Relaxed structures from a DFT study of N on O's site at the inversion domain boundary of the type IDB* on (10-10) in ZnO (P63mc)

They can include metastable forms and reference structures, such as a clean host or a free molecule. Learned potentials proposed many of the starting structures, and made any amorphous part.

A guest at one site (NO143Zn144, charge -1), relaxed in r2SCAN:
288
Lattice="9.7068 0 0 0 10.4233 0 0 0 33.7427" pbc="T T T"
O 0.002 3.189 0.871
O 3.234 3.189 0.871
O 6.471 3.188 0.868
Zn 0.002 5.166 0.888
Zn 3.234 5.166 0.888
Zn 6.471 5.164 0.884
O 0 8.4 0.863
O 3.235 8.401 0.863
O 6.471 8.399 0.857
Zn 0.004 10.38 0.888
Zn 3.232 10.38 0.888
Zn 6.471 10.377 0.872
O 1.618 0.584 1.805
O 4.857 0.586 1.785
O 8.085 0.586 1.785
Zn 1.618 2.559 1.828
Zn 4.852 2.562 1.821
Zn 8.09 2.562 1.821
O 1.618 5.8 1.803
O 4.854 5.795 1.8
O 8.088 5.795 1.8
Zn 1.618 7.779 1.817
Zn 4.855 7.772 1.807
Zn 8.087 7.772 1.807
O 1.618 3.195 3.677
O 4.854 3.198 3.671
O 8.089 3.198 3.671
Zn 1.618 5.171 3.691
Zn 4.851 5.173 3.69
Zn 8.091 5.173 3.69
O 1.618 8.418 3.664
O 4.861 8.404 3.655
O 8.082 8.404 3.655
Zn 1.618 10.403 3.714
Zn 4.856 10.384 3.673
Zn 8.086 10.384 3.673
O 3.259 0.597 4.58
O 6.471 0.593 4.586
O 9.683 0.597 4.58
Zn 0 2.565 4.634
Zn 3.235 2.565 4.634
Zn 6.471 2.567 4.614
O 0 5.81 4.594
O 3.236 5.81 4.594
O 6.471 5.802 4.606
Zn 3.237 7.786 4.601
Zn 6.471 7.778 4.606
Zn 9.706 7.786 4.601
O 3.267 8.399 6.45
O 9.675 8.399 6.45
O 6.471 3.208 6.473
O -0.001 3.256 6.47
O 3.236 3.256 6.471
Zn 0.016 5.22 6.499
Zn 3.22 5.22 6.499
Zn 6.471 5.182 6.495
O 6.471 8.417 6.464
Zn 0.034 10.415 6.517
Zn 3.202 10.415 6.517
Zn 6.471 10.4 6.475
N 1.618 0.531 7.407
O 4.878 0.587 7.388
O 8.065 0.587 7.388
Zn 1.618 2.487 7.356
Zn 4.835 2.608 7.376
Zn 8.108 2.608 7.376
O 4.86 5.797 7.404
O 8.082 5.797 7.404
O 1.618 5.869 7.39
Zn 4.857 7.826 7.387
Zn 8.086 7.826 7.387
Zn 1.618 7.934 7.397
Zn 1.618 0.59 9.312
Zn 4.835 0.624 9.348
Zn 8.107 0.624 9.348
Zn 1.618 5.838 9.345
O 1.618 2.699 9.378
O 4.853 2.66 9.356
O 8.089 2.66 9.356
Zn 4.852 5.84 9.365
Zn 8.09 5.84 9.365
O 1.618 7.866 9.375
O 4.854 7.872 9.362
O 8.088 7.872 9.362
Zn 6.471 3.257 10.25
O 3.246 0.039 10.321
O 6.471 0.043 10.277
O 9.696 0.039 10.321
Zn 0.007 3.262 10.252
Zn 3.229 3.262 10.252
O 6.471 5.243 10.288
O 3.237 5.254 10.286
O 9.705 5.254 10.286
Zn 0.003 8.491 10.261
Zn 3.233 8.491 10.261
Zn 6.471 8.489 10.256
Zn 6.471 0.679 12.133
Zn 0.001 5.892 12.139
Zn 3.234 5.892 12.139
Zn 6.471 5.894 12.14
O 6.471 7.869 12.15
Zn 0 0.69 12.154
Zn 3.236 0.69 12.154
O 3.241 2.664 12.163
O 6.471 2.656 12.15
O 9.701 2.664 12.163
O 3.236 7.866 12.157
O 9.706 7.866 12.157
O 1.618 0.055 13.099
O 4.86 0.055 13.094
O 8.082 0.055 13.094
Zn 1.618 3.287 13.064
Zn 4.858 3.288 13.068
Zn 8.085 3.288 13.068
O 1.618 5.267 13.087
O 4.855 5.267 13.086
O 8.087 5.267 13.086
Zn 1.618 8.501 13.065
Zn 4.853 8.501 13.065
Zn 8.089 8.501 13.065
Zn 1.618 0.688 14.948
Zn 4.856 0.687 14.944
Zn 8.086 0.687 14.944
Zn 1.618 5.899 14.939
Zn 4.853 5.899 14.939
Zn 8.089 5.899 14.939
O 1.618 2.666 14.954
O 4.855 2.665 14.956
O 8.087 2.665 14.956
O 1.618 7.876 14.953
O 4.854 7.876 14.952
O 8.088 7.876 14.952
O 3.237 0.06 15.891
O 6.471 0.059 15.894
O 9.705 0.06 15.891
Zn 0 3.293 15.87
Zn 3.236 3.293 15.87
Zn 6.471 3.294 15.875
O 0 5.272 15.886
O 3.236 5.272 15.886
O 6.471 5.272 15.887
Zn 0 8.505 15.87
Zn 3.236 8.505 15.87
Zn 6.471 8.505 15.871
Zn -0.001 0.687 17.747
Zn 3.236 0.687 17.747
Zn 6.471 0.687 17.749
Zn 0 5.899 17.743
Zn 3.236 5.899 17.743
Zn 6.471 5.899 17.744
O 0 2.666 17.752
O 3.236 2.666 17.752
O 6.471 2.666 17.755
O 0 7.877 17.751
O 3.236 7.877 17.751
O 6.471 7.877 17.752
O 1.618 0.059 18.688
O 4.853 0.059 18.69
O 8.089 0.059 18.69
Zn 1.618 3.293 18.674
Zn 4.853 3.293 18.675
Zn 8.09 3.293 18.675
O 1.618 5.271 18.686
O 4.853 5.271 18.687
O 8.089 5.271 18.687
Zn 1.618 8.504 18.673
Zn 4.853 8.504 18.674
Zn 8.089 8.504 18.674
O 1.618 2.66 20.549
O 1.618 7.871 20.548
O 4.853 7.871 20.549
O 8.089 7.871 20.549
Zn 1.618 0.681 20.552
Zn 4.853 0.681 20.553
Zn 8.089 0.681 20.553
O 4.853 2.66 20.55
O 8.089 2.66 20.55
Zn 1.618 5.893 20.55
Zn 4.853 5.893 20.551
Zn 8.089 5.893 20.551
O 0 0.052 21.487
O 3.235 0.052 21.487
O 6.471 0.052 21.488
Zn 0 3.289 21.471
Zn 3.235 3.289 21.471
Zn 6.471 3.289 21.471
O 0 5.264 21.486
O 3.235 5.264 21.486
O 6.471 5.264 21.486
Zn 0 8.5 21.47
Zn 3.235 8.5 21.47
Zn 6.471 8.5 21.47
O 0 2.643 23.342
O 3.236 2.643 23.342
O 6.471 2.643 23.343
O 0 7.854 23.341
O 3.236 7.854 23.341
O 6.471 7.854 23.342
Zn 0 0.662 23.365
Zn 3.236 0.662 23.365
Zn 6.471 0.662 23.365
Zn 0 5.873 23.364
Zn 3.236 5.873 23.364
Zn 6.471 5.873 23.364
O 1.618 0.055 24.275
O 4.853 0.055 24.275
O 8.089 0.055 24.275
Zn 1.618 3.237 24.255
Zn 4.853 3.237 24.255
Zn 8.089 3.237 24.255
O 1.618 5.267 24.276
O 4.853 5.267 24.276
O 8.089 5.267 24.276
Zn 1.618 8.449 24.253
Zn 4.853 8.449 24.254
Zn 8.089 8.449 24.254
Zn 1.618 -0.001 26.244
Zn 4.853 -0.001 26.245
Zn 8.089 -0.001 26.245
O 1.618 3.182 26.222
O 4.853 3.182 26.222
O 8.089 3.182 26.222
Zn 1.618 5.211 26.245
Zn 4.853 5.211 26.246
Zn 8.089 5.211 26.246
O 1.618 8.393 26.22
O 4.853 8.393 26.22
O 8.089 8.393 26.22
Zn 0 2.577 27.137
Zn 3.235 2.577 27.137
Zn 6.471 2.576 27.137
Zn 0 7.788 27.134
Zn 3.235 7.788 27.134
Zn 6.471 7.788 27.135
O 0 0.596 27.153
O 3.235 0.596 27.153
O 6.471 0.596 27.154
O 0 5.807 27.154
O 3.235 5.807 27.154
O 6.471 5.807 27.155
O 0 3.189 29.011
O 3.235 3.189 29.011
O 6.471 3.188 29.012
Zn 0 5.163 29.029
Zn 3.235 5.163 29.029
Zn 6.471 5.163 29.03
O 0 8.4 29.008
O 3.235 8.4 29.008
O 6.471 8.4 29.009
Zn 0.001 10.375 29.028
Zn 3.235 10.375 29.028
Zn 6.471 10.376 29.029
O 1.618 0.582 29.946
O 4.852 0.582 29.944
O 8.09 0.582 29.944
O 1.618 5.794 29.948
O 4.853 5.794 29.947
O 8.089 5.794 29.947
Zn 1.618 7.772 29.948
Zn 4.853 7.772 29.946
Zn 8.09 7.772 29.946
Zn 1.618 2.561 29.951
Zn 4.853 2.561 29.951
Zn 8.089 2.561 29.951
O 1.618 3.186 31.811
O 4.852 3.185 31.811
O 8.09 3.185 31.811
Zn 1.618 5.163 31.827
Zn 4.852 5.163 31.826
Zn 8.09 5.163 31.826
O 1.618 8.398 31.807
O 4.852 8.397 31.806
O 8.091 8.397 31.806
Zn 1.618 10.376 31.825
Zn 4.851 10.376 31.824
Zn 8.092 10.376 31.824
O 0.001 0.581 32.744
O 3.234 0.581 32.744
O 6.471 0.582 32.734
O 0 5.792 32.746
O 3.235 5.792 32.746
O 6.471 5.791 32.743
Zn 6.471 7.769 32.747
Zn 0.001 2.559 32.76
Zn 3.235 2.559 32.76
Zn 6.471 2.559 32.757
Zn 0.001 7.771 32.754
Zn 3.235 7.771 32.754

A guest at one site (NO143Zn144, charge -1), relaxed in r2SCAN:
288
Lattice="9.7068 0 0 0 10.4233 0 0 0 33.7427" pbc="T T T"
O 3.242 3.202 0.86
O 6.462 3.202 0.86
O 9.705 3.204 0.854
Zn 3.233 5.178 0.894
Zn 6.471 5.178 0.893
Zn 9.705 5.182 0.892
O 3.236 8.413 0.868
O 6.468 8.413 0.868
O 9.706 8.414 0.869
Zn 3.238 10.391 0.881
Zn 6.466 10.391 0.881
Zn 9.706 10.393 0.884
O 1.62 0.6 1.787
O 4.852 0.6 1.801
O 8.084 0.6 1.787
Zn 1.616 2.58 1.808
Zn 4.852 2.581 1.829
Zn 8.088 2.58 1.808
O 1.617 5.814 1.804
O 4.852 5.81 1.809
O 8.087 5.813 1.804
Zn 1.617 7.789 1.822
Zn 4.852 7.788 1.821
Zn 8.088 7.789 1.822
O 1.625 3.214 3.642
O 8.079 3.214 3.642
O 4.852 3.206 3.682
Zn 1.597 5.186 3.702
Zn 4.852 5.182 3.697
Zn 8.107 5.186 3.702
O 1.628 8.437 3.667
O 4.852 8.426 3.673
O 8.076 8.437 3.667
Zn 1.621 10.418 3.68
Zn 4.852 10.408 3.689
Zn 8.083 10.418 3.68
O 3.238 0.619 4.605
O 6.466 0.619 4.605
O 9.706 0.599 4.571
Zn 3.216 2.602 4.629
Zn 6.489 2.602 4.629
O 3.232 5.814 4.608
O 6.472 5.814 4.608
O 9.705 5.874 4.594
Zn 3.232 7.787 4.61
Zn 6.472 7.787 4.609
Zn 9.706 7.83 4.616
Zn 9.706 2.614 4.674
Zn -0.001 0.064 6.478
N -0.001 3.22 6.483
O 3.251 3.215 6.498
O 6.455 3.215 6.498
Zn -0.001 5.134 6.491
Zn 3.212 5.188 6.499
Zn 6.493 5.188 6.499
O 3.247 8.44 6.466
O 6.458 8.44 6.466
O -0.001 8.49 6.467
Zn 3.242 10.421 6.485
Zn 6.463 10.421 6.485
O 1.639 0.547 7.423
O 8.066 0.547 7.423
O 4.853 0.588 7.414
Zn 1.562 2.624 7.375
Zn 4.853 2.62 7.404
Zn 8.143 2.624 7.374
O 4.852 5.797 7.393
O 1.622 5.878 7.383
O 8.083 5.878 7.383
Zn 4.853 7.819 7.377
Zn 1.608 7.881 7.378
Zn 8.097 7.881 7.377
Zn 1.614 5.848 9.332
Zn 8.093 5.848 9.332
Zn 1.624 0.618 9.367
Zn 4.854 0.625 9.37
Zn 8.084 0.619 9.367
O 1.638 2.632 9.388
O 8.07 2.632 9.388
O 4.854 2.652 9.383
Zn 4.854 5.829 9.351
O 1.617 7.883 9.366
O 4.854 7.86 9.358
O 8.09 7.883 9.365
Zn 0.001 3.251 10.227
O 0 0.031 10.297
O 3.244 0.022 10.302
O 6.464 0.022 10.302
Zn 3.235 3.263 10.268
Zn 6.473 3.263 10.268
O 0 5.239 10.267
O 3.23 5.247 10.278
O 6.478 5.247 10.278
Zn 0 8.478 10.262
Zn 3.239 8.469 10.258
Zn 6.469 8.469 10.258
Zn 0.001 0.682 12.143
Zn 3.237 0.675 12.148
Zn 6.471 0.675 12.149
O 0.001 2.655 12.146
Zn 0.001 5.876 12.123
Zn 3.234 5.883 12.134
Zn 6.474 5.883 12.134
O 3.24 2.649 12.167
O 6.469 2.649 12.167
O 0.001 7.852 12.154
O 3.237 7.857 12.155
O 6.471 7.857 12.154
O 1.617 0.043 13.087
O 4.854 0.043 13.093
O 8.091 0.044 13.088
Zn 1.615 3.277 13.064
Zn 4.854 3.279 13.076
Zn 8.094 3.277 13.064
O 1.617 5.257 13.079
O 4.854 5.258 13.08
O 8.091 5.257 13.079
Zn 1.617 8.488 13.063
Zn 4.854 8.489 13.067
Zn 8.091 8.488 13.064
Zn 1.618 0.677 14.941
Zn 4.854 0.677 14.945
Zn 8.09 0.677 14.941
Zn 1.617 5.888 14.933
Zn 4.854 5.888 14.936
Zn 8.091 5.888 14.933
O 1.619 7.866 14.95
O 8.09 7.866 14.95
O 1.618 2.654 14.951
O 4.854 2.654 14.96
O 8.091 2.655 14.951
O 4.854 7.865 14.952
O 0.001 0.049 15.887
O 3.235 0.049 15.887
O 6.473 0.049 15.887
Zn 0.001 3.283 15.871
Zn 3.234 3.284 15.872
Zn 6.475 3.284 15.872
O 0.001 5.262 15.882
O 3.235 5.262 15.881
O 6.473 5.262 15.882
Zn 0.001 8.494 15.869
Zn 3.236 8.494 15.87
Zn 6.473 8.494 15.87
Zn 0.001 0.677 17.744
Zn 3.236 0.677 17.745
Zn 6.472 0.678 17.745
O 0.001 2.656 17.75
Zn 0.001 5.889 17.741
Zn 3.236 5.889 17.741
Zn 6.472 5.889 17.741
O 0.001 7.867 17.748
O 3.236 7.867 17.749
O 6.472 7.867 17.749
O 3.236 2.656 17.751
O 6.473 2.656 17.751
O 1.618 0.049 18.686
O 4.854 0.049 18.685
O 8.09 0.049 18.686
Zn 1.618 3.284 18.674
Zn 4.854 3.283 18.673
Zn 8.09 3.284 18.674
O 1.618 5.262 18.683
O 4.854 5.262 18.683
O 8.09 5.262 18.683
Zn 1.618 8.495 18.673
Zn 4.854 8.495 18.673
Zn 8.09 8.495 18.673
O 1.618 2.651 20.547
O 4.854 2.652 20.547
O 8.09 2.652 20.548
Zn 1.618 5.884 20.549
Zn 4.854 5.884 20.548
Zn 8.09 5.884 20.549
O 1.618 7.863 20.547
O 4.854 7.863 20.547
O 8.09 7.863 20.547
Zn 1.618 0.672 20.551
Zn 4.854 0.673 20.55
Zn 8.09 0.673 20.551
O 0.001 0.044 21.484
O 3.236 0.044 21.484
O 6.472 0.044 21.484
Zn 0.001 3.281 21.471
Zn 3.236 3.281 21.47
Zn 6.472 3.281 21.47
O 0.001 5.256 21.483
O 3.236 5.256 21.483
O 6.472 5.256 21.483
Zn 0.001 8.492 21.471
Zn 3.236 8.492 21.47
Zn 6.472 8.492 21.47
O 0 2.636 23.34
O 3.236 2.636 23.34
O 6.471 2.636 23.34
O 0 7.848 23.34
O 3.236 7.848 23.34
O 6.471 7.848 23.34
Zn 0 0.655 23.364
Zn 3.236 0.655 23.363
Zn 6.471 0.655 23.364
Zn 0 5.867 23.363
Zn 3.236 5.866 23.363
Zn 6.471 5.867 23.363
O 1.618 0.049 24.273
O 4.854 0.049 24.273
O 8.089 0.049 24.273
Zn 1.618 3.232 24.254
Zn 4.854 3.232 24.254
Zn 8.089 3.232 24.254
O 1.618 5.261 24.273
O 4.854 5.261 24.273
O 8.089 5.261 24.273
Zn 1.618 8.442 24.255
Zn 4.854 8.442 24.255
Zn 8.089 8.442 24.255
O 1.617 3.179 26.219
O 4.853 3.179 26.219
O 8.089 3.179 26.219
Zn 1.617 5.208 26.245
Zn 4.853 5.208 26.245
Zn 8.089 5.208 26.245
O 1.617 8.39 26.22
O 4.853 8.39 26.22
O 8.089 8.39 26.22
Zn 1.617 10.419 26.244
Zn 4.853 10.419 26.244
Zn 8.089 10.419 26.244
Zn -0.001 2.575 27.137
Zn 3.235 2.575 27.135
Zn 6.471 2.575 27.135
Zn -0.001 7.786 27.138
Zn 3.235 7.786 27.138
Zn 6.471 7.786 27.138
O -0.001 0.594 27.151
O 3.235 0.594 27.15
O 6.471 0.594 27.15
O -0.001 5.806 27.153
O 3.235 5.806 27.152
O 6.471 5.806 27.152
O 3.234 3.192 29.006
O 6.47 3.192 29.006
O 9.706 3.192 29.007
Zn -0.001 5.166 29.032
Zn 3.235 5.167 29.031
Zn 6.47 5.167 29.031
O -0.001 8.403 29.01
O 3.234 8.402 29.009
O 6.471 8.402 29.009
Zn -0.001 10.378 29.029
Zn 3.234 10.377 29.028
Zn 6.471 10.377 29.028
O 1.617 0.587 29.943
O 4.852 0.586 29.941
O 8.088 0.587 29.943
Zn 1.618 2.566 29.948
Zn 4.852 2.565 29.947
Zn 8.087 2.566 29.948
O 1.617 5.798 29.947
O 4.852 5.798 29.946
O 8.088 5.798 29.947
Zn 1.617 7.777 29.952
Zn 4.852 7.777 29.951
Zn 8.088 7.777 29.952
O 1.619 3.194 31.805
O 4.852 3.195 31.802
O 8.086 3.194 31.805
Zn 1.617 5.172 31.83
Zn 4.852 5.172 31.83
Zn 8.087 5.172 31.83
O 1.617 8.405 31.81
O 4.852 8.404 31.809
O 8.088 8.405 31.81
Zn 1.617 10.383 31.825
Zn 4.852 10.382 31.822
Zn 8.087 10.383 31.826
O 3.236 0.59 32.739
O 6.468 0.59 32.739
O 9.706 0.59 32.739
Zn 9.706 2.569 32.75
O 3.235 5.802 32.748
O 6.469 5.802 32.748
O 9.706 5.803 32.745
Zn 3.237 2.569 32.754
Zn 6.467 2.569 32.754
Zn 3.235 7.779 32.759
Zn 6.47 7.779 32.759
Zn 9.706 7.781 32.76

A guest at one site (NO143Zn144, charge -1), relaxed in r2SCAN:
288
Lattice="9.7068 0 0 0 10.4233 0 0 0 33.7427" pbc="T T T"
Zn 0 0 0.907
O 0 3.214 0.876
O 3.235 3.215 0.87
O 6.472 3.215 0.87
Zn 0 5.19 0.889
Zn 3.232 5.19 0.887
Zn 6.475 5.19 0.887
O 0 8.438 0.861
O 3.244 8.423 0.853
O 6.464 8.423 0.853
Zn 3.239 10.402 0.87
Zn 6.468 10.402 0.87
O 1.642 0.616 1.775
O 4.853 0.613 1.784
O 8.065 0.616 1.775
Zn 1.616 2.586 1.841
Zn 4.853 2.59 1.818
Zn 8.091 2.586 1.841
O 1.618 5.836 1.792
O 4.853 5.819 1.804
O 8.089 5.836 1.792
Zn 1.619 7.816 1.806
Zn 4.854 7.798 1.81
Zn 8.088 7.816 1.806
Zn 1.566 0.013 3.706
Zn 8.141 0.013 3.706
O 4.853 3.22 3.677
O 1.626 3.28 3.671
O 8.081 3.28 3.671
Zn 1.609 5.24 3.686
Zn 4.853 5.194 3.685
Zn 8.098 5.24 3.686
O 1.643 8.417 3.657
O 4.853 8.427 3.665
O 8.064 8.417 3.657
Zn 4.853 10.409 3.663
N 0 0.619 4.607
O 3.259 0.614 4.595
O 6.448 0.614 4.595
Zn 0 2.532 4.601
Zn 3.215 2.582 4.59
Zn 6.491 2.583 4.59
O 3.244 5.832 4.617
O 6.462 5.832 4.617
O 0 5.883 4.611
Zn 3.238 7.809 4.604
Zn 6.469 7.808 4.604
Zn 0 7.879 4.604
Zn 0 0.011 6.417
Zn 3.221 0.002 6.464
Zn 6.486 0.002 6.464
O 3.23 3.21 6.478
O 6.476 3.21 6.477
O 0 3.271 6.492
Zn 0 5.233 6.474
Zn 3.232 5.189 6.482
Zn 6.474 5.189 6.481
O 0 8.416 6.51
O 3.24 8.438 6.481
O 6.467 8.438 6.481
O 1.625 0.572 7.435
O 4.853 0.578 7.397
O 8.082 0.573 7.435
Zn 1.597 2.592 7.364
Zn 4.853 2.601 7.365
Zn 8.11 2.592 7.364
O 1.628 5.811 7.405
O 4.853 5.797 7.401
O 8.079 5.811 7.405
Zn 1.622 7.842 7.388
Zn 4.853 7.829 7.379
Zn 8.085 7.842 7.387
Zn 4.853 0.617 9.349
Zn 1.618 0.62 9.372
Zn 8.088 0.62 9.373
O 4.853 2.65 9.353
O 1.617 2.654 9.361
O 8.089 2.654 9.361
Zn 1.618 5.831 9.357
Zn 4.853 5.83 9.356
Zn 8.088 5.831 9.357
O 1.621 7.861 9.373
O 4.853 7.86 9.362
O 8.085 7.861 9.373
Zn 3.236 3.253 10.249
Zn 6.471 3.253 10.249
O 0 0.026 10.304
O 3.243 0.026 10.298
O 6.464 0.026 10.298
Zn 0 3.257 10.251
O 0 5.24 10.288
O 3.237 5.236 10.287
O 6.469 5.236 10.287
Zn 0 8.47 10.258
Zn 3.238 8.47 10.261
Zn 6.468 8.47 10.261
Zn 3.238 0.671 12.148
Zn 6.468 0.671 12.148
O 3.236 2.646 12.149
O 6.47 2.646 12.149
Zn 0 5.882 12.142
Zn 3.236 5.88 12.141
Zn 6.471 5.88 12.141
Zn 0 0.673 12.153
O 0 2.647 12.152
O 0 7.856 12.155
O 3.237 7.855 12.156
O 6.469 7.855 12.156
O 1.62 0.041 13.09
O 4.853 0.041 13.093
O 8.087 0.041 13.09
Zn 1.618 3.274 13.065
Zn 4.853 3.274 13.066
Zn 8.088 3.274 13.065
O 1.618 5.253 13.084
O 4.853 5.253 13.085
O 8.088 5.253 13.084
Zn 1.618 8.486 13.068
Zn 4.853 8.486 13.071
Zn 8.088 8.486 13.068
Zn 1.618 0.674 14.945
Zn 4.853 0.674 14.947
Zn 8.088 0.674 14.945
O 1.618 2.651 14.949
O 4.853 2.652 14.95
O 8.088 2.651 14.949
Zn 1.618 5.885 14.941
Zn 4.853 5.884 14.942
Zn 8.089 5.885 14.941
O 1.618 7.862 14.951
O 4.853 7.862 14.953
O 8.088 7.862 14.951
O 0 0.046 15.886
O 3.235 0.046 15.888
O 6.471 0.046 15.888
Zn 0 3.279 15.871
Zn 3.235 3.28 15.872
Zn 6.471 3.28 15.872
O 0 5.258 15.884
O 3.235 5.258 15.884
O 6.471 5.258 15.884
Zn 0 8.491 15.872
Zn 3.235 8.491 15.874
Zn 6.471 8.491 15.874
Zn 0 0.673 17.747
Zn 3.235 0.674 17.748
Zn 6.471 0.674 17.748
O 0 2.652 17.747
O 3.235 2.652 17.748
O 6.471 2.652 17.748
Zn 0 5.885 17.745
Zn 3.235 5.885 17.746
Zn 6.471 5.885 17.746
O 0 7.863 17.748
O 3.235 7.863 17.749
O 6.471 7.863 17.749
O 1.617 0.045 18.685
O 4.853 0.045 18.685
O 8.089 0.045 18.685
Zn 1.617 3.279 18.675
Zn 4.853 3.279 18.676
Zn 8.089 3.279 18.675
O 1.617 5.257 18.684
O 4.853 5.257 18.684
O 8.089 5.257 18.684
Zn 1.617 8.49 18.676
Zn 4.853 8.49 18.676
Zn 8.089 8.49 18.676
O 1.618 2.646 20.546
O 4.853 2.646 20.546
O 8.089 2.646 20.546
O 1.618 7.858 20.546
O 4.853 7.858 20.546
O 8.089 7.858 20.546
Zn 1.618 0.667 20.553
Zn 4.853 0.667 20.553
Zn 8.089 0.667 20.553
Zn 1.618 5.879 20.552
Zn 4.853 5.879 20.552
Zn 8.089 5.879 20.552
O 0 0.038 21.482
O 3.235 0.038 21.483
O 6.471 0.038 21.482
Zn 0 3.275 21.473
Zn 3.235 3.275 21.473
Zn 6.471 3.275 21.473
O 0 5.25 21.482
O 3.235 5.25 21.482
O 6.471 5.25 21.482
Zn 0 8.487 21.472
Zn 3.235 8.487 21.473
Zn 6.471 8.487 21.472
O 0 2.63 23.339
O 3.236 2.63 23.34
O 6.471 2.63 23.34
O 0 7.84 23.338
O 3.236 7.841 23.339
O 6.471 7.841 23.339
Zn 0 0.649 23.364
Zn 3.236 0.649 23.365
Zn 6.471 0.649 23.365
Zn 0 5.859 23.365
Zn 3.236 5.86 23.365
Zn 6.471 5.86 23.365
O 1.617 0.042 24.269
O 4.853 0.042 24.27
O 8.089 0.042 24.269
Zn 1.618 3.224 24.258
Zn 4.853 3.224 24.258
Zn 8.089 3.224 24.258
O 1.618 5.254 24.271
O 4.853 5.254 24.272
O 8.089 5.254 24.271
Zn 1.618 8.436 24.255
Zn 4.853 8.436 24.256
Zn 8.089 8.436 24.255
O 1.618 3.175 26.22
O 4.853 3.174 26.221
O 8.089 3.175 26.22
Zn 1.617 5.203 26.246
Zn 4.853 5.203 26.247
Zn 8.089 5.203 26.246
O 1.617 8.386 26.217
O 4.853 8.386 26.218
O 8.09 8.386 26.217
Zn 1.617 10.415 26.244
Zn 4.853 10.415 26.245
Zn 8.09 10.415 26.244
O 0 0.592 27.147
O 3.235 0.592 27.146
O 6.472 0.592 27.146
Zn 0 2.572 27.142
Zn 3.235 2.572 27.141
Zn 6.472 2.572 27.141
O 0 5.803 27.15
O 3.235 5.803 27.149
O 6.471 5.803 27.149
Zn 0 7.783 27.138
Zn 3.235 7.783 27.137
Zn 6.472 7.783 27.137
O 0 3.192 29.009
O 3.234 3.192 29.009
O 6.472 3.192 29.009
Zn 0 5.167 29.032
Zn 3.235 5.166 29.031
Zn 6.472 5.166 29.031
O 0 8.404 29.004
O 3.234 8.404 29.003
O 6.473 8.404 29.003
Zn 0 10.379 29.029
Zn 3.233 10.379 29.028
Zn 6.474 10.379 29.028
O 1.617 0.59 29.94
O 4.853 0.591 29.931
O 8.09 0.59 29.941
O 1.618 5.802 29.944
O 4.853 5.8 29.941
O 8.089 5.802 29.944
Zn 4.853 7.778 29.944
Zn 1.617 2.568 29.957
Zn 4.853 2.569 29.954
Zn 8.09 2.568 29.957
Zn 1.617 7.78 29.95
Zn 8.09 7.78 29.95
O 1.616 3.202 31.811
O 4.853 3.2 31.809
O 8.091 3.202 31.811
Zn 1.616 5.179 31.83
Zn 4.853 5.176 31.827
Zn 8.091 5.179 31.83
O 1.617 8.413 31.803
O 4.853 8.411 31.797
O 8.09 8.413 31.803
Zn 1.614 10.392 31.829
Zn 4.853 10.389 31.814
Zn 8.093 10.392 31.829
O 0 0.6 32.742
O 3.24 0.601 32.724
O 6.467 0.601 32.724
O 0 5.815 32.743
O 3.237 5.809 32.741
O 6.47 5.809 32.741
Zn 3.237 7.787 32.748
Zn 6.47 7.787 32.748
Zn 0 2.576 32.77
Zn 3.234 2.578 32.764
Zn 6.472 2.578 32.764
Zn 0 7.794 32.759
